Relaxed structures: amorphous Al0.9Tm0.1O1.5 on 4H-SiC

The learned potential PET-MAD made the insulator by melting and quenching. DFT then relaxed each cell, the stacks only partly.

A periodic stack with two interfaces, and hydrogen caps where the channel is cut (Al40C120H24O78Si120Tm4), relaxed in r2SCAN:
386
Lattice="9.2284 5.328 0 -9.2284 5.328 0 0 0 44.4533" pbc="T T T"
Si 4.646 7.965 0.004
Si -3.063 5.313 0.076
Si 6.101 5.322 0.065
Si 0.008 5.355 0.061
Si -1.538 8.008 0.084
C 1.54 9.761 0.492
C 0.004 1.742 0.587
C -3.044 1.767 0.621
C -4.592 4.413 0.628
C -1.518 4.431 0.631
C 1.54 4.437 0.597
C 7.66 4.445 0.634
C -6.142 7.073 0.57
C -3.084 7.1 0.632
C 3.102 7.085 0.614
C 4.587 4.445 0.655
C 0.002 7.119 0.675
Si -3.068 1.774 2.514
Si 0.001 1.763 2.49
Si -7.69 4.443 2.454
Si -4.613 4.435 2.514
Si -1.533 4.435 2.523
Si 1.541 4.442 2.506
Si 4.604 4.444 2.526
Si 7.687 4.443 2.523
Si -6.151 7.092 2.481
Si -3.081 7.103 2.521
Si 0.002 7.108 2.534
Si 3.083 7.098 2.502
C -1.538 0.888 3.142
C 1.538 0.888 3.142
C -6.152 3.552 3.142
C -3.076 3.552 3.142
C 0 3.552 3.142
C 3.076 3.552 3.142
C 6.152 3.552 3.142
C -4.614 6.216 3.142
C -1.538 6.216 3.142
C 1.538 6.216 3.142
C 4.614 6.216 3.142
C 0 8.88 3.142
Si -1.538 0.888 5.036
Si 1.538 0.888 5.036
Si -6.152 3.552 5.036
Si -3.076 3.552 5.036
Si 0 3.552 5.036
Si 3.076 3.552 5.036
Si 6.152 3.552 5.036
Si -4.614 6.216 5.036
Si -1.538 6.216 5.036
Si 1.538 6.216 5.036
Si 4.614 6.216 5.036
Si 0 8.88 5.036
C -3.076 1.776 5.666
C 0 1.776 5.666
C 3.076 1.776 5.666
C -7.69 4.44 5.666
C -4.614 4.44 5.666
C -1.538 4.44 5.666
C 1.538 4.44 5.666
C 4.614 4.44 5.666
C 7.69 4.44 5.666
C -3.076 7.104 5.666
C 0 7.104 5.666
C 3.076 7.104 5.666
Si -3.076 1.776 7.554
Si 0 1.776 7.554
Si 3.076 1.776 7.554
Si -7.69 4.44 7.554
Si -4.614 4.44 7.554
Si -1.538 4.44 7.554
Si 1.538 4.44 7.554
Si 4.614 4.44 7.554
Si 7.69 4.44 7.554
Si -3.076 7.104 7.554
Si 0 7.104 7.554
Si 3.076 7.104 7.554
C 0 0 8.178
C -4.614 2.664 8.178
C -1.538 2.664 8.178
C 1.538 2.664 8.178
C 4.614 2.664 8.178
C -6.152 5.328 8.178
C -3.076 5.328 8.178
C 0 5.328 8.178
C 3.076 5.328 8.178
C 6.152 5.328 8.178
C -1.538 7.992 8.178
C 1.538 7.992 8.178
Si 0 0 10.071
Si -4.614 2.664 10.071
Si -1.538 2.664 10.071
Si 1.538 2.664 10.071
Si 4.614 2.664 10.071
Si -6.152 5.328 10.071
Si -3.076 5.328 10.071
Si 0 5.328 10.071
Si 3.076 5.328 10.071
Si 6.152 5.328 10.071
Si -1.538 7.992 10.071
Si 1.538 7.992 10.071
C -3.076 1.776 10.702
C 0 1.776 10.702
C 3.076 1.776 10.702
C -7.69 4.44 10.702
C -4.614 4.44 10.702
C -1.538 4.44 10.702
C 1.538 4.44 10.702
C 4.614 4.44 10.702
C 7.69 4.44 10.702
C -3.076 7.104 10.702
C 0 7.104 10.702
C 3.076 7.104 10.702
H -3.076 1.776 11.772
H 0 1.776 11.772
H 3.076 1.776 11.772
H -7.69 4.44 11.772
H -4.614 4.44 11.772
H -1.538 4.44 11.772
H 1.538 4.44 11.772
H 4.614 4.44 11.772
H 7.69 4.44 11.772
H -3.076 7.104 11.772
H 0 7.104 11.772
H 3.076 7.104 11.772
H -3.076 1.776 15.632
H 0 1.776 15.632
H 3.076 1.776 15.632
H -7.69 4.44 15.632
H -4.614 4.44 15.632
H -1.538 4.44 15.632
H 1.538 4.44 15.632
H 4.614 4.44 15.632
H 7.69 4.44 15.632
H -3.076 7.104 15.632
H 0 7.104 15.632
H 3.076 7.104 15.632
C -3.076 1.776 16.702
C 0 1.776 16.702
C 3.076 1.776 16.702
C -7.69 4.44 16.702
C -4.614 4.44 16.702
C -1.538 4.44 16.702
C 1.538 4.44 16.702
C 4.614 4.44 16.702
C 7.69 4.44 16.702
C -3.076 7.104 16.702
C 0 7.104 16.702
C 3.076 7.104 16.702
Si 0 0 17.333
Si -4.614 2.664 17.333
Si -1.538 2.664 17.333
Si 1.538 2.664 17.333
Si 4.614 2.664 17.333
Si -6.152 5.328 17.333
Si -3.076 5.328 17.333
Si 0 5.328 17.333
Si 3.076 5.328 17.333
Si 6.152 5.328 17.333
Si -1.538 7.992 17.333
Si 1.538 7.992 17.333
C 0 0 19.227
C -4.614 2.664 19.227
C -1.538 2.664 19.227
C 1.538 2.664 19.227
C 4.614 2.664 19.227
C -6.152 5.328 19.227
C -3.076 5.328 19.227
C 0 5.328 19.227
C 3.076 5.328 19.227
C 6.152 5.328 19.227
C -1.538 7.992 19.227
C 1.538 7.992 19.227
Si -3.076 1.776 19.85
Si 0 1.776 19.85
Si 3.076 1.776 19.85
Si -7.69 4.44 19.85
Si -4.614 4.44 19.85
Si -1.538 4.44 19.85
Si 1.538 4.44 19.85
Si 4.614 4.44 19.85
Si 7.69 4.44 19.85
Si -3.076 7.104 19.85
Si 0 7.104 19.85
Si 3.076 7.104 19.85
C -3.076 1.776 21.738
C 0 1.776 21.738
C 3.076 1.776 21.738
C -7.69 4.44 21.738
C -4.614 4.44 21.738
C -1.538 4.44 21.738
C 1.538 4.44 21.738
C 4.614 4.44 21.738
C 7.69 4.44 21.738
C -3.076 7.104 21.738
C 0 7.104 21.738
C 3.076 7.104 21.738
Si -1.538 0.888 22.369
Si 1.538 0.888 22.369
Si -6.152 3.552 22.369
Si -3.076 3.552 22.369
Si 0 3.552 22.369
Si 3.076 3.552 22.369
Si 6.152 3.552 22.369
Si -4.614 6.216 22.369
Si -1.538 6.216 22.369
Si 1.538 6.216 22.369
Si 4.614 6.216 22.369
Si 0 8.88 22.369
C -1.538 0.888 24.262
C 1.538 0.888 24.262
C -6.152 3.552 24.262
C -3.076 3.552 24.262
C 0 3.552 24.262
C 3.076 3.552 24.262
C 6.152 3.552 24.262
C -4.614 6.216 24.262
C -1.538 6.216 24.262
C 1.538 6.216 24.262
C 4.614 6.216 24.262
C 0 8.88 24.262
Si -3.078 1.784 24.902
Si 0.004 1.777 24.887
Si -7.689 4.446 24.913
Si -4.613 4.435 24.898
Si -1.54 4.444 24.884
Si 1.538 4.441 24.901
Si 4.612 4.438 24.882
Si -6.154 7.096 24.934
Si -3.078 7.102 24.907
Si -0.004 7.102 24.883
Si 3.071 7.106 24.879
Si -1.533 9.769 24.877
C -3.082 1.796 26.824
C 0.004 1.789 26.759
C -4.608 4.424 26.777
C 4.612 4.449 26.769
C 7.698 4.45 26.754
C -7.696 4.455 26.826
C -1.543 4.461 26.759
C 1.541 4.451 26.81
C -3.085 7.107 26.829
C -0.016 7.106 26.76
C 3.052 7.116 26.76
C -6.156 7.09 26.874
Si 6.171 5.336 27.345
Si -0.01 0.031 27.399
Si -1.514 2.7 27.388
Si 4.606 2.677 27.437
Si -3.088 5.308 27.408
Si -0.014 5.337 27.405
Si 3.08 5.355 27.366
Si -1.53 8.012 27.395
Si 1.501 7.999 27.378
Si 4.571 7.987 27.423
Si 1.52 2.674 27.455
Si -6.122 5.276 27.526
O -1.332 2.849 29.002
O 6.189 5.216 28.997
O 1.433 7.87 29.024
O -1.426 8.111 29.043
O -0.165 0.162 29.05
O 1.37 2.728 29.087
O 4.67 2.852 29.098
O -5.943 5.032 29.109
O -3.093 5.208 29.078
O -0.086 5.377 29.058
O 3.232 5.422 29.053
O 4.336 7.953 29.078
Al 4.766 4.491 29.844
Al -0.013 1.853 30.067
Al 7.754 4.63 30.134
Al 2.802 7.283 30.069
Al -4.625 4.197 30.201
Al -1.533 4.443 30.158
Al -0.095 7.149 30.193
Tm -3.339 6.964 30.708
Tm 1.709 4.348 30.775
O -1.422 0.962 30.985
O -3.007 3.605 30.977
O -1.419 6.124 30.963
O 1.452 6.478 31.003
O -0.289 3.449 31.146
O 6.212 3.955 31.081
O -0.487 8.755 31.197
O 3.873 4.724 31.342
O -4.837 5.646 31.322
O 1.257 1.576 31.431
O 3.478 8.423 31.373
Al -2.4 2.179 31.797
Tm -6.705 5.447 32.283
Al 5.41 4.843 32.486
O 5.402 6.667 32.529
Al -1.527 8.46 32.624
Al 0.339 2.447 32.802
O -2.97 7.424 32.99
Al 4.046 7.784 33.033
O 1.545 3.807 33.117
O -1.494 2.607 33.284
O 7.126 4.655 33.414
O 2.843 6.463 33.486
O 4.409 3.927 33.688
O -0.259 7.787 33.675
O 0.484 0.906 33.816
O 2.603 8.981 33.816
Al 2.815 4.708 33.917
Al 1.505 7.531 33.919
O -5.438 6.163 34.039
Al -4.331 7.575 34.099
O -4.195 3.324 34.447
Al 8.26 5.523 34.474
Al -2.39 2.904 34.782
Al -5.52 4.653 35.029
Al -0.605 7.665 35.434
O 1.013 6.913 35.518
O -1.906 1.29 35.591
O 3.067 4.871 35.682
O -0.595 9.452 35.724
O -1.525 3.966 35.793
O -4.13 7.993 35.893
O -7.01 4.751 36.298
O -1.766 6.712 36.361
Al 4.511 4.252 36.52
O -4.664 5.417 36.599
Al -1.318 5.07 37.032
Al -3.456 6.681 37.028
Al 0.622 9.654 36.985
Tm 1.93 5.998 37.223
Al 7.235 6.263 37.325
O 5.769 5.228 37.361
Al -6.076 5.434 37.622
O 0.826 8.136 37.82
O -0.19 0.421 37.924
O 3.58 4.458 38.097
O 0.116 5.161 38.066
O -2.644 5.071 38.196
O 2.58 1.696 38.254
O 3.401 7.248 38.265
O -2.919 2.049 38.383
O -3.858 7.616 38.502
Al 4.777 6.158 38.722
Al 3.724 2.912 38.91
O -7.017 4.697 39.017
Al 1.15 0.898 39.081
Al 2.047 8.178 39.105
Al -2.793 3.627 39.237
Al -0.257 5.136 39.818
O -1.217 3.623 40.076
Al -3.063 7.232 40.103
O 1.526 7.087 40.287
O 0.787 1.893 40.447
O 4.684 5.827 40.498
O -1.429 6.411 40.473
O -3.878 3.347 40.601
O 3.455 3.27 40.576
O -4.184 6.02 40.557
O 1.134 4.689 40.808
O -2.927 8.9 40.809
O 7.242 6.294 40.906
Al -0.836 2.247 41.234
Al 1.858 3.158 41.274
Al 5.592 7.036 41.51
Al 4.636 4.24 41.66
Al -4.375 4.764 41.748
Al 1.672 6.227 41.817
Al 7.39 4.645 41.852
Al -1.523 6.348 42.238
O -5.791 5.142 42.734
O 8.846 5.195 42.727
O 3.058 5.266 42.699
O -4.426 2.615 42.828
O -1.479 2.725 42.781
O 1.46 2.657 42.835
O 4.619 2.907 42.842
O 5.941 5.289 42.806
O -2.93 5.359 42.831
O -0.062 5.568 42.847
O 1.594 7.66 42.833
O -1.565 8.008 42.863
Si -6.095 5.286 44.329
Si -0.047 10.621 44.344
Si 1.539 2.637 44.444
Si -1.504 2.66 44.413
Si 4.605 2.686 44.428
Si 3.077 5.316 44.411
Si 1.559 7.947 44.408

A periodic stack with two interfaces, and hydrogen caps where the channel is cut (Al40C120H24O78Si120Tm4), relaxed in r2SCAN:
386
Lattice="9.2284 5.328 0 -9.2284 5.328 0 0 0 44.7219" pbc="T T T"
Si -6.151 5.319 0.038
Si 1.554 7.963 -0.003
Si 9.205 5.324 0.308
C -0.037 1.794 0.53
C 3.035 1.761 0.644
C -1.557 4.427 0.556
C 1.508 4.445 0.624
C 4.577 4.413 0.621
C 7.666 4.434 0.623
C -3.088 7.133 0.615
C 0.009 7.09 0.629
C 3.085 7.099 0.595
C 6.124 7.07 0.567
C 1.524 9.751 0.618
C -4.619 4.442 0.673
Si -0.008 1.788 2.513
Si 3.074 1.778 2.512
Si -4.609 4.442 2.523
Si -1.543 4.436 2.473
Si 1.536 4.444 2.496
Si 4.604 4.434 2.497
Si 7.68 4.435 2.541
Si -3.079 7.109 2.498
Si 0.005 7.091 2.507
Si 3.079 7.096 2.494
Si 6.143 7.1 2.478
Si 1.54 9.761 2.548
C -1.538 0.888 3.142
C 1.538 0.888 3.142
C -6.152 3.552 3.142
C -3.076 3.552 3.142
C 0 3.552 3.142
C 3.076 3.552 3.142
C 6.152 3.552 3.142
C -4.614 6.216 3.142
C -1.538 6.216 3.142
C 1.538 6.216 3.142
C 4.614 6.216 3.142
C 0 8.88 3.142
Si -1.538 0.888 5.036
Si 1.538 0.888 5.036
Si -6.152 3.552 5.036
Si -3.076 3.552 5.036
Si 0 3.552 5.036
Si 3.076 3.552 5.036
Si 6.152 3.552 5.036
Si -4.614 6.216 5.036
Si -1.538 6.216 5.036
Si 1.538 6.216 5.036
Si 4.614 6.216 5.036
Si 0 8.88 5.036
C -3.076 1.776 5.666
C 0 1.776 5.666
C 3.076 1.776 5.666
C -7.69 4.44 5.666
C -4.614 4.44 5.666
C -1.538 4.44 5.666
C 1.538 4.44 5.666
C 4.614 4.44 5.666
C 7.69 4.44 5.666
C -3.076 7.104 5.666
C 0 7.104 5.666
C 3.076 7.104 5.666
Si -3.076 1.776 7.554
Si 0 1.776 7.554
Si 3.076 1.776 7.554
Si -7.69 4.44 7.554
Si -4.614 4.44 7.554
Si -1.538 4.44 7.554
Si 1.538 4.44 7.554
Si 4.614 4.44 7.554
Si 7.69 4.44 7.554
Si -3.076 7.104 7.554
Si 0 7.104 7.554
Si 3.076 7.104 7.554
C 0 0 8.178
C -4.614 2.664 8.178
C -1.538 2.664 8.178
C 1.538 2.664 8.178
C 4.614 2.664 8.178
C -6.152 5.328 8.178
C -3.076 5.328 8.178
C 0 5.328 8.178
C 3.076 5.328 8.178
C 6.152 5.328 8.178
C -1.538 7.992 8.178
C 1.538 7.992 8.178
Si 0 0 10.071
Si -4.614 2.664 10.071
Si -1.538 2.664 10.071
Si 1.538 2.664 10.071
Si 4.614 2.664 10.071
Si -6.152 5.328 10.071
Si -3.076 5.328 10.071
Si 0 5.328 10.071
Si 3.076 5.328 10.071
Si 6.152 5.328 10.071
Si -1.538 7.992 10.071
Si 1.538 7.992 10.071
C -3.076 1.776 10.702
C 0 1.776 10.702
C 3.076 1.776 10.702
C -7.69 4.44 10.702
C -4.614 4.44 10.702
C -1.538 4.44 10.702
C 1.538 4.44 10.702
C 4.614 4.44 10.702
C 7.69 4.44 10.702
C -3.076 7.104 10.702
C 0 7.104 10.702
C 3.076 7.104 10.702
H -3.076 1.776 11.772
H 0 1.776 11.772
H 3.076 1.776 11.772
H -7.69 4.44 11.772
H -4.614 4.44 11.772
H -1.538 4.44 11.772
H 1.538 4.44 11.772
H 4.614 4.44 11.772
H 7.69 4.44 11.772
H -3.076 7.104 11.772
H 0 7.104 11.772
H 3.076 7.104 11.772
H -3.076 1.776 15.632
H 0 1.776 15.632
H 3.076 1.776 15.632
H -7.69 4.44 15.632
H -4.614 4.44 15.632
H -1.538 4.44 15.632
H 1.538 4.44 15.632
H 4.614 4.44 15.632
H 7.69 4.44 15.632
H -3.076 7.104 15.632
H 0 7.104 15.632
H 3.076 7.104 15.632
C -3.076 1.776 16.702
C 0 1.776 16.702
C 3.076 1.776 16.702
C -7.69 4.44 16.702
C -4.614 4.44 16.702
C -1.538 4.44 16.702
C 1.538 4.44 16.702
C 4.614 4.44 16.702
C 7.69 4.44 16.702
C -3.076 7.104 16.702
C 0 7.104 16.702
C 3.076 7.104 16.702
Si 0 0 17.333
Si -4.614 2.664 17.333
Si -1.538 2.664 17.333
Si 1.538 2.664 17.333
Si 4.614 2.664 17.333
Si -6.152 5.328 17.333
Si -3.076 5.328 17.333
Si 0 5.328 17.333
Si 3.076 5.328 17.333
Si 6.152 5.328 17.333
Si -1.538 7.992 17.333
Si 1.538 7.992 17.333
C 0 0 19.227
C -4.614 2.664 19.227
C -1.538 2.664 19.227
C 1.538 2.664 19.227
C 4.614 2.664 19.227
C -6.152 5.328 19.227
C -3.076 5.328 19.227
C 0 5.328 19.227
C 3.076 5.328 19.227
C 6.152 5.328 19.227
C -1.538 7.992 19.227
C 1.538 7.992 19.227
Si -3.076 1.776 19.85
Si 0 1.776 19.85
Si 3.076 1.776 19.85
Si -7.69 4.44 19.85
Si -4.614 4.44 19.85
Si -1.538 4.44 19.85
Si 1.538 4.44 19.85
Si 4.614 4.44 19.85
Si 7.69 4.44 19.85
Si -3.076 7.104 19.85
Si 0 7.104 19.85
Si 3.076 7.104 19.85
C -3.076 1.776 21.738
C 0 1.776 21.738
C 3.076 1.776 21.738
C -7.69 4.44 21.738
C -4.614 4.44 21.738
C -1.538 4.44 21.738
C 1.538 4.44 21.738
C 4.614 4.44 21.738
C 7.69 4.44 21.738
C -3.076 7.104 21.738
C 0 7.104 21.738
C 3.076 7.104 21.738
Si -1.538 0.888 22.368
Si 1.538 0.888 22.368
Si -6.152 3.552 22.368
Si -3.076 3.552 22.368
Si 0 3.552 22.368
Si 3.076 3.552 22.368
Si 6.152 3.552 22.368
Si -4.614 6.216 22.368
Si -1.538 6.216 22.368
Si 1.538 6.216 22.368
Si 4.614 6.216 22.368
Si 0 8.88 22.368
C -1.538 0.888 24.262
C 1.538 0.888 24.262
C -6.152 3.552 24.262
C -3.076 3.552 24.262
C 0 3.552 24.262
C 3.076 3.552 24.262
C 6.152 3.552 24.262
C -4.614 6.216 24.262
C -1.538 6.216 24.262
C 1.538 6.216 24.262
C 4.614 6.216 24.262
C 0 8.88 24.262
Si 0.003 1.785 24.886
Si -7.683 4.438 24.918
Si -4.613 4.437 24.893
Si -1.536 4.433 24.883
Si 1.535 4.435 24.904
Si 4.623 4.44 24.879
Si -6.149 7.104 24.889
Si -3.071 7.103 24.913
Si 0.003 7.106 24.881
Si 3.084 7.109 24.889
Si 6.15 7.104 24.924
Si -1.538 9.767 24.888
C 0.016 1.8 26.763
C -4.599 4.441 26.77
C -1.526 4.425 26.755
C 1.539 4.438 26.82
C 4.643 4.442 26.751
C -6.134 7.11 26.762
C -3.051 7.105 26.843
C 0.018 7.114 26.755
C 3.105 7.112 26.772
C -1.519 9.773 26.778
C -3.072 1.774 26.878
C -7.664 4.439 26.864
Si 3.102 5.324 27.343
Si 0.013 0.044 27.371
Si 1.568 2.642 27.434
Si -1.511 2.669 27.431
Si 4.615 2.679 27.404
Si -3.055 5.3 27.404
Si -0.02 5.347 27.38
Si 6.171 5.298 27.43
Si -6.095 5.358 27.429
Si 1.565 7.95 27.413
Si -1.493 8.002 27.411
Si -4.623 2.699 27.476
O -0.151 0.215 28.998
O 4.486 2.825 29.024
O -3.023 5.08 29.027
O 3.229 5.35 28.968
O -0.271 5.487 28.998
O 1.592 2.44 29.065
O -1.44 2.728 29.114
O -4.742 2.822 29.148
O 6.214 5.114 29.121
O -5.867 5.474 29.056
O 1.585 7.664 29.053
O -1.282 8.138 29.074
Al -1.515 4.445 30.041
Al -1.216 9.786 29.972
Al 4.555 4.459 30.061
Al 2.865 6.771 30.127
Al 0.265 1.848 30.229
Al -4.612 4.6 30.179
Al 0.022 7.127 30.153
Al -5.961 7.088 30.278
Tm -3.155 1.823 30.864
O 4.287 6.114 30.936
O -7.617 6.241 31.047
O 0.078 8.886 30.962
O 3.493 3.417 31.107
O -0.114 3.488 31.06
O -3.078 3.931 31.145
O -4.634 6.15 31.126
O 1.411 6.272 31.078
O -1.096 5.866 31.246
O 7.962 5.898 31.163
O -6.066 3.726 31.4
Al -7.717 4.519 31.514
O 5.973 4.114 31.594
Al 0.448 5 31.853
Al 7.099 5.125 32.548
Al 4.47 3.555 32.575
Tm -2.922 5.645 32.605
O 6.179 6.495 33.029
Al -5.892 3.753 33.281
O 1.566 9.661 33.344
O 2.948 2.637 33.466
O 0.872 4.831 33.602
O -3.693 7.673 33.553
O 3.97 4.934 33.667
O -4.933 5.168 33.737
O -1.167 6.686 33.898
O -1.319 9.589 33.859
O 3.822 7.691 34.113
Al 2.44 4.186 34.168
O -2.129 4.37 34.171
Al -5.238 6.796 34.185
Al 4.948 6.395 34.346
Al -2.122 8.024 34.425
Al 0.345 9.993 34.585
Al -0.573 5.213 34.781
O 0.631 0.853 35.477
Al -2.196 3.302 35.567
O -3.021 1.762 35.66
O -0.395 3.489 35.685
O 2.355 3.712 35.901
O -5.084 7.144 35.856
O 5.079 4.863 36.038
Al 0.97 2.52 36.133
O 0.211 9.137 36.101
O -2.283 7.796 36.152
O -0.32 5.984 36.502
Al 4.093 3.489 36.554
Al -0.618 7.739 36.79
O -2.515 4.383 36.933
Al 6.086 5.948 37.048
Tm -3.698 6.215 37.164
Al -8.88 5.442 37.273
O 1 1.838 37.717
Al -1.045 4.92 37.848
O 7.761 5.688 37.861
O 4.658 2.909 38.124
O -7.801 4.68 38.449
O 5.132 6.461 38.37
O -0.526 8.165 38.461
O -4.815 5.143 38.63
O 2.226 7.23 38.774
O -2.147 6.088 38.88
O -0.181 3.95 38.952
Al 3.832 7.089 39.242
Al 1.031 2.57 39.368
Al 1.068 8.37 39.391
Al -6.427 5.221 39.566
Al 7.647 5.866 39.716
O 2.715 1.69 39.793
Al 4.248 2.62 39.783
Al -1.642 7.688 39.791
Al -3.558 5.195 39.955
O -0.277 1.627 40.241
O -2.118 9.41 40.255
O -3.658 6.978 40.638
O 1.558 3.759 40.71
O -2.619 3.894 40.708
O -0.122 7.359 40.694
O 1.955 9.322 40.683
O 4.16 7.766 40.797
O 4.259 4.012 40.909
O 6.357 6.356 40.868
O -5.038 5.007 41.051
Tm -0.506 3.658 41.358
Al 5.849 4.724 41.398
Al -3.411 2.553 41.637
Al -6.019 3.638 41.906
Al 2.736 3.807 42.025
Al -4.571 6.215 42.272
Al 0.077 7.2 42.389
O -1.782 2.668 42.948
O -0.026 5.481 42.999
O -4.612 2.849 43.067
O 1.542 2.825 43.059
O 6.089 5.017 43.09
O -6.087 5.209 43.139
O 3.026 5.196 43.066
O -3.225 5.487 43.113
O -4.891 7.802 43.066
O -1.304 8.003 43.111
O 1.588 7.971 43.055
Si -1.629 2.658 44.582
Si 4.559 2.64 44.703
Si -4.617 2.692 44.709
Si 1.54 2.688 44.669
Si -0.014 5.322 44.667
Si 3.053 5.306 44.671
Si 6.095 5.27 44.666
Si -3.101 5.354 44.708
Si -1.526 7.978 44.706
